Relaxed structures: Cmcm Zr3AlN(001) on P-4m2 CdZnTe2(100) [zincblende (110)]

6 cells of Zr3AlN(001) on 4 of CdZnTe2(100), with [310] along [011]; the film is strained by +1.6% and −4.2% in the plane and +1.4% along its normal. The learned potential PET-MAD placed the film on the substrate, for up to three pairs of terminations. DFT then relaxed up to 6 Å on each side of the interface, with the rest of the substrate held and the rest of the film rigid, and the same atoms of each slab alone.

The interface (18 Al, 20 Cd, 18 N, 40 Te, 20 Zn and 54 Zr atoms), relaxed in r2SCAN+rVV10:
170
Lattice="4.4305 6.3806 0 -13.2915 6.3806 0 0 0 48" pbc="T T F"
Te -6.65 4.465 7.029
Te -2.219 4.465 7.029
Te 2.211 4.465 7.029
Te -6.65 10.846 7.029
Cd -8.865 5.92 7.748
Cd -4.434 5.92 7.748
Cd -0.004 5.92 7.748
Cd -8.865 12.3 7.748
Zn -6.648 3.23 9.334
Zn -2.218 3.23 9.334
Zn 2.213 3.23 9.334
Zn -6.648 9.61 9.334
Te -0.003 1.747 9.394
Te -8.864 8.128 9.394
Te -4.434 8.128 9.394
Te -0.003 8.128 9.394
Cd 0 0 11.598
Te -6.646 4.653 11.598
Te -2.215 4.653 11.598
Te 2.215 4.653 11.598
Cd -8.861 6.381 11.598
Cd -4.431 6.381 11.598
Cd 0 6.381 11.598
Te -6.646 11.034 11.598
Te 0 1.727 13.813
Zn -6.646 3.19 13.813
Zn -2.215 3.19 13.813
Zn 2.215 3.19 13.813
Te -8.861 8.108 13.813
Te -4.431 8.108 13.813
Te 0 8.108 13.813
Zn -6.646 9.571 13.813
Cd 0 0 16.028
Te -6.646 4.653 16.028
Te -2.215 4.653 16.028
Te 2.215 4.653 16.028
Cd -8.861 6.381 16.028
Cd -4.431 6.381 16.028
Cd 0 6.381 16.028
Te -6.646 11.034 16.028
Te 0 1.727 18.243
Zn -6.646 3.19 18.243
Zn -2.215 3.19 18.243
Zn 2.215 3.19 18.243
Te -8.861 8.108 18.243
Te -4.431 8.108 18.243
Te 0 8.108 18.243
Zn -6.646 9.571 18.243
Cd 0 0 20.459
Te -6.646 4.653 20.459
Te -2.215 4.653 20.459
Te 2.215 4.653 20.459
Cd -8.861 6.381 20.459
Cd -4.431 6.381 20.459
Cd 0 6.381 20.459
Te -6.646 11.034 20.459
Te 0.03 1.728 22.645
Zn -11.038 9.491 22.578
Zn -2.224 3.135 22.664
Te -8.832 8.06 22.669
Te -0.052 8.092 22.734
Te -4.496 8.151 22.661
Zn -2.26 9.58 22.697
Zn -6.682 9.661 22.731
Te 2.512 4.739 24.596
Cd 0.042 6.062 24.705
Te -2.365 4.657 24.834
Cd -4.593 6.349 24.764
Cd -9.226 6.376 24.817
Te -6.865 4.655 24.981
Cd -13.051 6.577 25.038
Te -6.76 10.785 25.119
Te 0.081 2.438 26.696
Zn -5.472 3.316 26.845
Te 1.338 7.322 26.994
Zn 2.455 4.04 27.142
Te -3.897 7.671 27.237
Zn -4.717 10.588 27.23
Zn -2.866 3.852 27.361
Te -9.52 7.654 27.359
Zr -5.038 5.571 29.117
Zr -4.374 2.377 29.199
Zr 1.63 2.357 29.192
Zr 0.844 5.54 29.193
Zr -10.91 5.595 29.164
Zr -5.78 8.786 29.192
Zr -1.183 1.741 29.355
N -12.709 6.764 29.531
N -7.519 10.046 29.526
N -6.099 3.676 29.596
N -0.119 3.656 29.642
N -6.739 6.798 29.595
N -0.939 6.767 29.616
Zr -9.303 11.243 29.851
Zr -7.819 4.902 30.006
Zr -1.942 4.868 29.956
Zr -8.498 8.088 29.995
Zr -2.667 8.074 29.958
Al -2.878 2.745 31.703
Al 2.233 6.152 31.692
Zr -5.545 3.771 31.84
Zr 0.3 3.772 31.825
Al -3.725 6.046 31.775
Al -9.677 6.09 31.775
Zr -12.331 6.966 31.79
Zr -6.302 7.007 31.843
Al -10.374 9.216 31.772
Al -4.462 9.248 31.788
Zr -7.072 10.205 31.831
Zr -0.463 6.973 31.851
Zr -1.976 4.834 33.67
Zr -7.875 4.857 33.672
Zr -8.611 8.046 33.693
Zr -2.712 8.04 33.69
Zr -9.364 11.23 33.674
Zr -1.222 1.656 33.763
N -6.091 3.632 34.074
N -0.183 3.632 34.074
N -12.736 6.823 34.074
N -6.829 6.823 34.074
N -0.922 6.823 34.074
N -7.568 10.013 34.074
Zr -4.3 2.42 34.438
Zr 1.607 2.42 34.438
Zr -10.946 5.61 34.438
Zr -5.039 5.61 34.438
Zr 0.869 5.61 34.438
Zr -5.777 8.801 34.438
Zr 0.094 0.287 36.348
Zr -6.551 3.477 36.348
Zr -0.644 3.477 36.348
Al -3.284 4.411 36.33
Al 2.623 4.411 36.33
Zr -7.29 6.668 36.348
Zr -1.383 6.668 36.348
Al -9.93 7.601 36.33
Al -4.023 7.601 36.33
Al 1.885 7.601 36.33
Zr -8.028 9.858 36.348
Al -4.761 10.791 36.33
Zr -4.282 2.421 38.249
Zr 1.625 2.421 38.249
Zr -10.928 5.612 38.249
Zr -5.021 5.612 38.249
Zr 0.887 5.612 38.249
Zr -5.759 8.802 38.249
N -6.07 3.633 38.585
N -0.163 3.633 38.585
N -12.716 6.823 38.585
N -6.809 6.823 38.585
N -0.901 6.823 38.585
N -7.547 10.013 38.585
Zr -1.242 1.645 38.97
Zr -7.888 4.835 38.97
Zr -1.98 4.835 38.97
Zr -8.626 8.026 38.97
Zr -2.719 8.026 38.97
Zr -9.365 11.216 38.97
Zr -5.634 3.797 40.75
Zr 0.274 3.797 40.75
Zr -12.28 6.987 40.75
Zr -6.372 6.987 40.75
Zr -0.465 6.987 40.75
Zr -7.11 10.177 40.75
Al -2.92 2.854 40.97
Al -9.566 6.044 40.97
Al -3.658 6.044 40.97
Al 2.249 6.044 40.97
Al -10.304 9.235 40.97
Al -4.397 9.235 40.97

The strained slab of Cmcm Zr3AlN(001) alone (18 Al, 18 N and 54 Zr atoms), relaxed in r2SCAN+rVV10:
90
Lattice="4.4305 6.3806 0 -13.2915 6.3806 0 0 0 25.6" pbc="T T F"
Zr -4.292 2.361 6.937
Zr 1.616 2.361 6.937
Zr -10.937 5.551 6.937
Zr -5.03 5.551 6.937
Zr 0.877 5.551 6.937
Zr -5.768 8.742 6.937
N -6.053 3.609 7.158
N -0.146 3.609 7.158
N -12.699 6.799 7.158
N -6.792 6.799 7.158
N -0.885 6.799 7.158
N -7.53 9.99 7.158
Zr -1.206 1.674 7.616
Zr -7.852 4.864 7.616
Zr -1.945 4.864 7.616
Zr -8.591 8.055 7.616
Zr -2.683 8.055 7.616
Zr -9.329 11.245 7.616
Al -3.006 2.844 9.473
Zr -5.657 3.766 9.502
Zr 0.251 3.766 9.502
Al -9.652 6.034 9.473
Al -3.744 6.034 9.473
Al 2.163 6.034 9.473
Zr -12.303 6.956 9.502
Zr -6.395 6.956 9.502
Zr -0.488 6.956 9.502
Al -10.39 9.225 9.473
Al -4.483 9.225 9.473
Zr -7.134 10.147 9.502
Zr -1.275 1.637 11.401
Zr -7.92 4.828 11.401
Zr -2.013 4.828 11.401
Zr -8.659 8.018 11.401
Zr -2.751 8.018 11.401
Zr -9.397 11.208 11.401
N -6.133 3.609 11.762
N -0.225 3.609 11.762
N -12.779 6.799 11.762
N -6.871 6.799 11.762
N -0.964 6.799 11.762
N -7.61 9.989 11.762
Zr -4.342 2.396 12.126
Zr 1.565 2.396 12.126
Zr -10.988 5.587 12.126
Zr -5.081 5.587 12.126
Zr 0.827 5.587 12.126
Zr -5.819 8.777 12.126
Zr 0.052 0.264 14.037
Zr -6.594 3.454 14.037
Zr -0.686 3.454 14.037
Al -3.326 4.387 14.018
Al 2.581 4.387 14.018
Zr -7.332 6.644 14.037
Zr -1.425 6.644 14.037
Al -9.972 7.578 14.018
Al -4.065 7.578 14.018
Al 1.843 7.578 14.018
Zr -8.07 9.835 14.037
Al -4.803 10.768 14.018
Zr -4.324 2.398 15.937
Zr 1.583 2.398 15.937
Zr -10.97 5.588 15.937
Zr -5.063 5.588 15.937
Zr 0.845 5.588 15.937
Zr -5.801 8.778 15.937
N -6.113 3.609 16.273
N -0.205 3.609 16.273
N -12.758 6.8 16.273
N -6.851 6.8 16.273
N -0.944 6.8 16.273
N -7.589 9.99 16.273
Zr -1.284 1.622 16.658
Zr -7.93 4.812 16.658
Zr -2.023 4.812 16.658
Zr -8.668 8.002 16.658
Zr -2.761 8.002 16.658
Zr -9.407 11.193 16.658
Zr -5.676 3.773 18.439
Zr 0.232 3.773 18.439
Zr -12.322 6.964 18.439
Zr -6.414 6.964 18.439
Zr -0.507 6.964 18.439
Zr -7.153 10.154 18.439
Al -2.962 2.83 18.658
Al -9.608 6.021 18.658
Al -3.701 6.021 18.658
Al 2.207 6.021 18.658
Al -10.346 9.211 18.658
Al -4.439 9.211 18.658

The interface (18 Al, 20 Cd, 18 N, 40 Te, 20 Zn and 54 Zr atoms), relaxed in r2SCAN+rVV10:
170
Lattice="4.4305 6.3806 0 -13.2915 6.3806 0 0 0 48" pbc="T T F"
Te -0.002 1.645 6.923
Te -8.863 8.025 6.923
Te -4.432 8.025 6.923
Te -0.002 8.025 6.923
Zn -2.219 2.778 7.712
Zn -11.079 9.159 7.712
Zn -6.649 9.159 7.712
Zn -2.219 9.159 7.712
Cd 0.002 0.088 9.267
Cd -8.86 6.468 9.267
Cd -4.429 6.468 9.267
Cd 0.001 6.468 9.267
Te -6.646 4.718 9.436
Te -2.216 4.718 9.436
Te 2.215 4.718 9.436
Te -6.646 11.098 9.436
Te 0 1.727 11.591
Zn -6.646 3.19 11.591
Zn -2.215 3.19 11.591
Zn 2.215 3.19 11.591
Te -8.861 8.108 11.591
Te -4.431 8.108 11.591
Te 0 8.108 11.591
Zn -6.646 9.571 11.591
Cd 0 0 13.806
Te -6.646 4.653 13.806
Te -2.215 4.653 13.806
Te 2.215 4.653 13.806
Cd -8.861 6.381 13.806
Cd -4.431 6.381 13.806
Cd 0 6.381 13.806
Te -6.646 11.034 13.806
Te 0 1.727 16.022
Zn -6.646 3.19 16.022
Zn -2.215 3.19 16.022
Zn 2.215 3.19 16.022
Te -8.861 8.108 16.022
Te -4.431 8.108 16.022
Te 0 8.108 16.022
Zn -6.646 9.571 16.022
Cd 0 0 18.237
Te -6.646 4.653 18.237
Te -2.215 4.653 18.237
Te 2.215 4.653 18.237
Cd -8.861 6.381 18.237
Cd -4.431 6.381 18.237
Cd 0 6.381 18.237
Te -6.646 11.034 18.237
Te 0 1.727 20.452
Zn -6.646 3.19 20.452
Zn -2.215 3.19 20.452
Zn 2.215 3.19 20.452
Te -8.861 8.108 20.452
Te -4.431 8.108 20.452
Te 0 8.108 20.452
Zn -6.646 9.571 20.452
Cd -8.765 6.247 22.508
Te -6.596 11.063 22.59
Te -6.579 4.574 22.691
Te -2.275 4.719 22.655
Te 2.191 4.698 22.674
Cd -0.047 6.441 22.736
Cd -8.832 12.735 22.664
Cd -4.484 6.495 22.764
Te -8.546 8.117 24.543
Zn -10.875 9.331 24.662
Te 0.028 1.754 24.833
Zn -2.201 3.188 24.791
Zn -2.579 9.572 24.886
Zn -6.495 9.82 24.945
Te -0.161 8.195 24.998
Te -4.597 7.928 25.161
Te -11.008 5.406 26.681
Cd 0.958 6.292 26.863
Te -9.912 10.333 27.039
Cd -8.454 7.256 27.177
Cd -2.314 7.417 27.244
Te -1.75 4.282 27.258
Cd -0.514 0.642 27.361
Te -7.247 4.326 27.38
Zr -2.818 2.239 29.22
Zr -9.443 5.406 29.245
Zr 2.279 5.43 29.313
Zr -3.55 5.462 29.281
Zr -10.244 8.599 29.299
Zr -4.256 8.666 29.252
Zr -7.825 11.169 29.404
N -5.282 6.733 29.621
N -6.052 9.83 29.623
N 1.269 3.441 29.734
N -4.515 3.474 29.696
N -11.185 6.702 29.713
N 0.561 6.729 29.725
Zr -0.453 4.748 30.046
Zr -7.067 7.931 29.986
Zr 0.284 1.539 30.121
Zr -6.274 4.77 30.06
Zr -1.155 7.957 30.151
Al 3.786 5.773 31.802
Al -8.839 9.224 31.791
Al -1.512 2.742 31.884
Zr -4.088 3.691 31.944
Al -8.15 5.878 31.855
Al -2.24 5.912 31.893
Zr -10.758 6.823 31.919
Zr -4.839 6.884 31.926
Al -3.026 9.166 31.872
Zr -5.681 10.035 31.886
Zr 1.753 3.653 31.958
Zr 1.127 6.824 31.951
Zr 0.246 1.509 33.768
Zr -6.388 4.726 33.793
Zr -0.488 4.72 33.793
Zr -7.14 7.908 33.767
Zr -1.223 7.916 33.769
Zr -7.857 11.095 33.872
N -4.606 3.5 34.175
N 1.302 3.5 34.175
N -11.252 6.69 34.175
N -5.344 6.69 34.175
N 0.563 6.69 34.175
N -6.082 9.881 34.175
Zr -2.815 2.288 34.539
Zr -9.461 5.478 34.539
Zr -3.554 5.478 34.539
Zr 2.354 5.478 34.539
Zr -10.2 8.668 34.539
Zr -4.292 8.668 34.539
Al -1.061 1.088 36.43
Zr -5.067 3.345 36.449
Zr 0.841 3.345 36.449
Al -7.707 4.279 36.43
Al -1.799 4.279 36.43
Zr -11.712 6.536 36.449
Zr -5.805 6.536 36.449
Zr 0.102 6.536 36.449
Al -8.445 7.469 36.43
Al -2.538 7.469 36.43
Zr -6.543 9.726 36.449
Al -9.184 10.659 36.43
Zr -2.797 2.289 38.349
Zr -9.443 5.479 38.349
Zr -3.536 5.479 38.349
Zr 2.372 5.479 38.349
Zr -10.182 8.67 38.349
Zr -4.274 8.67 38.349
N -4.585 3.501 38.686
N 1.322 3.501 38.686
N -11.231 6.691 38.686
N -5.324 6.691 38.686
N 0.584 6.691 38.686
N -6.062 9.881 38.686
Zr 0.243 1.513 39.07
Zr -6.403 4.703 39.07
Zr -0.496 4.703 39.07
Zr -7.141 7.893 39.07
Zr -1.234 7.893 39.07
Zr -7.88 11.084 39.07
Zr -4.149 3.665 40.851
Zr 1.759 3.665 40.851
Zr -10.795 6.855 40.851
Zr -4.887 6.855 40.851
Zr 1.02 6.855 40.851
Zr -5.626 10.045 40.851
Al -1.435 2.722 41.07
Al -8.081 5.912 41.07
Al -2.174 5.912 41.07
Al 3.734 5.912 41.07
Al -8.819 9.102 41.07
Al -2.912 9.102 41.07

The interface (18 Al, 20 Cd, 18 N, 40 Te, 20 Zn and 54 Zr atoms), relaxed in r2SCAN+rVV10:
170
Lattice="4.4305 6.3806 0 -13.2915 6.3806 0 0 0 48" pbc="T T F"
Te -0.002 1.645 6.959
Te -8.863 8.025 6.959
Te -4.432 8.025 6.959
Te -0.002 8.025 6.959
Zn -2.219 2.778 7.748
Zn -11.079 9.159 7.748
Zn -6.649 9.159 7.748
Zn -2.219 9.159 7.748
Cd 0.002 0.088 9.303
Cd -8.86 6.468 9.303
Cd -4.429 6.468 9.303
Cd 0.001 6.468 9.303
Te -6.646 4.718 9.472
Te -2.216 4.718 9.472
Te 2.215 4.718 9.472
Te -6.646 11.098 9.472
Te 0 1.727 11.627
Zn -6.646 3.19 11.627
Zn -2.215 3.19 11.627
Zn 2.215 3.19 11.627
Te -8.861 8.108 11.627
Te -4.431 8.108 11.627
Te 0 8.108 11.627
Zn -6.646 9.571 11.627
Cd 0 0 13.843
Te -6.646 4.653 13.843
Te -2.215 4.653 13.843
Te 2.215 4.653 13.843
Cd -8.861 6.381 13.843
Cd -4.431 6.381 13.843
Cd 0 6.381 13.843
Te -6.646 11.034 13.843
Te 0 1.727 16.058
Zn -6.646 3.19 16.058
Zn -2.215 3.19 16.058
Zn 2.215 3.19 16.058
Te -8.861 8.108 16.058
Te -4.431 8.108 16.058
Te 0 8.108 16.058
Zn -6.646 9.571 16.058
Cd 0 0 18.273
Te -6.646 4.653 18.273
Te -2.215 4.653 18.273
Te 2.215 4.653 18.273
Cd -8.861 6.381 18.273
Cd -4.431 6.381 18.273
Cd 0 6.381 18.273
Te -6.646 11.034 18.273
Te 0 1.727 20.488
Zn -6.646 3.19 20.488
Zn -2.215 3.19 20.488
Zn 2.215 3.19 20.488
Te -8.861 8.108 20.488
Te -4.431 8.108 20.488
Te 0 8.108 20.488
Zn -6.646 9.571 20.488
Te -2.301 4.755 22.648
Te 2.151 4.776 22.595
Cd -8.72 6.316 22.639
Te -6.54 11.08 22.647
Cd -8.806 12.676 22.626
Te -6.623 4.488 22.805
Cd -4.569 6.437 22.768
Cd -0.082 6.483 22.79
Te -8.706 8.375 24.542
Te -0.024 1.808 24.672
Zn -2.291 3.15 24.705
Zn -11.036 9.588 24.666
Zn -2.315 9.267 24.982
Zn -6.486 9.859 25.025
Te -4.611 7.946 25.162
Te 0.003 7.997 25.175
Te -11.101 5.374 26.884
Cd -0.619 0.734 27.13
Te -7.293 4.577 27.081
Cd -8.669 7.465 27.089
Te 2.3 4.052 27.177
Te -2.065 4.323 27.188
Cd -5.106 6.738 27.823
Cd 0.586 6.828 27.82
Al -0.01 4.37 29.247
Al -7.586 11.029 29.321
Al -6.088 4.559 29.429
Zr -9.021 5.68 29.415
Al -7.077 8.205 29.401
Al -1.129 8.219 29.449
Al 0.454 1.576 29.548
Zr -2.203 2.462 29.499
Zr -2.722 5.802 29.548
Zr -9.829 8.89 29.496
Zr -3.801 8.918 29.469
Zr 2.907 5.677 29.556
Zr -5.269 6.745 31.169
Zr 0.59 6.699 31.204
Zr -4.477 3.577 31.424
Zr -11.173 6.714 31.4
Zr -5.985 9.94 31.417
Zr 1.374 3.534 31.485
N -2.72 2.329 31.712
N -9.334 5.554 31.692
N -3.423 5.568 31.707
N -10.107 8.726 31.74
N -4.19 8.742 31.692
N 2.436 5.527 31.759
Zr -7.547 4.339 31.981
Zr -1.64 4.312 32.032
Zr -8.313 7.521 32.021
Zr -0.983 1.097 32.129
Zr -2.421 7.533 32.087
Zr -9.049 10.698 32.059
Al -6.544 6.331 33.934
Zr -3.182 2.204 33.977
Al -5.83 3.136 33.976
Al 0.076 3.097 34.006
Zr -9.782 5.392 33.975
Zr -3.895 5.394 33.967
Zr 1.975 5.373 33.996
Al -12.448 6.3 33.989
Al -0.644 6.329 33.961
Zr -10.54 8.571 33.998
Zr -4.631 8.592 33.961
Al -7.294 9.487 33.978
Zr -0.923 1.137 35.885
Zr -7.569 4.328 35.885
Zr -1.661 4.328 35.885
Zr -8.307 7.518 35.885
Zr -2.4 7.518 35.885
Zr -9.046 10.708 35.885
N -2.713 2.348 36.244
N -9.359 5.539 36.244
N -3.451 5.539 36.244
N 2.456 5.539 36.244
N -10.097 8.729 36.244
N -4.19 8.729 36.244
Zr -4.506 3.561 36.607
Zr 1.401 3.561 36.607
Zr -11.152 6.751 36.607
Zr -5.244 6.751 36.607
Zr 0.663 6.751 36.607
Zr -5.983 9.941 36.607
Al 0.426 1.578 38.547
Zr -2.237 2.501 38.494
Al -6.219 4.768 38.547
Al -0.312 4.768 38.547
Zr -8.883 5.691 38.494
Zr -2.975 5.691 38.494
Zr 2.932 5.691 38.494
Al -6.958 7.958 38.547
Al -1.05 7.958 38.547
Zr -9.621 8.881 38.494
Zr -3.714 8.881 38.494
Al -7.696 11.149 38.547
Zr -4.419 3.572 40.412
Zr 1.488 3.572 40.412
Zr -11.065 6.762 40.412
Zr -5.158 6.762 40.412
Zr 0.75 6.762 40.412
Zr -5.896 9.952 40.412
N -2.602 2.356 40.851
N -9.248 5.547 40.851
N -3.34 5.547 40.851
N 2.567 5.547 40.851
N -9.986 8.737 40.851
N -4.079 8.737 40.851
Zr -0.881 1.114 41.068
Zr -7.527 4.304 41.068
Zr -1.619 4.304 41.068
Zr -8.265 7.494 41.068
Zr -2.357 7.494 41.068
Zr -9.003 10.684 41.068

The strained slab of Cmcm Zr3AlN(001) alone (18 Al, 18 N and 54 Zr atoms), relaxed in r2SCAN+rVV10:
90
Lattice="4.4305 6.3806 0 -13.2915 6.3806 0 0 0 25.6" pbc="T T F"
Al 0.375 1.564 6.937
Al -6.271 4.756 6.937
Al -0.364 4.757 6.937
Al -7.009 7.945 6.937
Al -1.102 7.944 6.937
Al -7.748 11.137 6.937
Zr -2.311 2.516 7.151
Zr -8.958 5.705 7.151
Zr -3.051 5.705 7.151
Zr 2.857 5.705 7.151
Zr -9.696 8.896 7.151
Zr -3.788 8.896 7.151
Zr -4.562 3.55 8.923
Zr 1.345 3.55 8.923
Zr -11.208 6.74 8.924
Zr -5.301 6.74 8.924
Zr 0.607 6.74 8.924
Zr -6.039 9.93 8.924
N -2.739 2.359 9.322
N -9.385 5.549 9.322
N -3.478 5.549 9.322
N 2.43 5.549 9.322
N -10.123 8.739 9.322
N -4.216 8.739 9.322
Zr -0.956 1.146 9.68
Zr -7.602 4.337 9.68
Zr -1.695 4.337 9.68
Zr -8.34 7.527 9.68
Zr -2.433 7.527 9.68
Zr -9.079 10.717 9.68
Zr -3.195 2.203 11.566
Al -5.831 3.132 11.57
Al 0.077 3.132 11.57
Zr -9.84 5.394 11.566
Zr -3.933 5.394 11.566
Zr 1.974 5.393 11.566
Al -12.476 6.322 11.57
Al -6.569 6.322 11.57
Al -0.662 6.322 11.57
Zr -10.579 8.584 11.566
Zr -4.671 8.584 11.566
Al -7.307 9.513 11.57
Zr -0.951 1.143 13.473
Zr -7.597 4.333 13.473
Zr -1.69 4.333 13.473
Zr -8.336 7.523 13.473
Zr -2.428 7.523 13.473
Zr -9.074 10.714 13.473
N -2.741 2.354 13.832
N -9.387 5.544 13.832
N -3.48 5.544 13.832
N 2.428 5.544 13.832
N -10.125 8.734 13.832
N -4.218 8.734 13.832
Zr -4.535 3.566 14.195
Zr 1.373 3.566 14.195
Zr -11.18 6.756 14.195
Zr -5.273 6.756 14.195
Zr 0.634 6.756 14.195
Zr -6.011 9.947 14.195
Al 0.398 1.583 16.135
Zr -2.265 2.506 16.082
Al -6.248 4.773 16.135
Al -0.341 4.773 16.135
Zr -8.911 5.696 16.082
Zr -3.004 5.696 16.082
Zr 2.904 5.696 16.082
Al -6.986 7.964 16.135
Al -1.079 7.964 16.135
Zr -9.649 8.886 16.082
Zr -3.742 8.886 16.082
Al -7.725 11.154 16.135
Zr -4.448 3.577 17.999
Zr 1.46 3.577 17.999
Zr -11.093 6.767 17.999
Zr -5.186 6.767 17.999
Zr 0.721 6.767 17.999
Zr -5.925 9.958 17.999
N -2.631 2.362 18.439
N -9.276 5.552 18.439
N -3.369 5.552 18.439
N 2.538 5.552 18.439
N -10.015 8.742 18.439
N -4.107 8.742 18.439
Zr -0.909 1.119 18.656
Zr -7.555 4.309 18.656
Zr -1.648 4.309 18.656
Zr -8.293 7.499 18.656
Zr -2.386 7.5 18.656
Zr -9.032 10.69 18.656
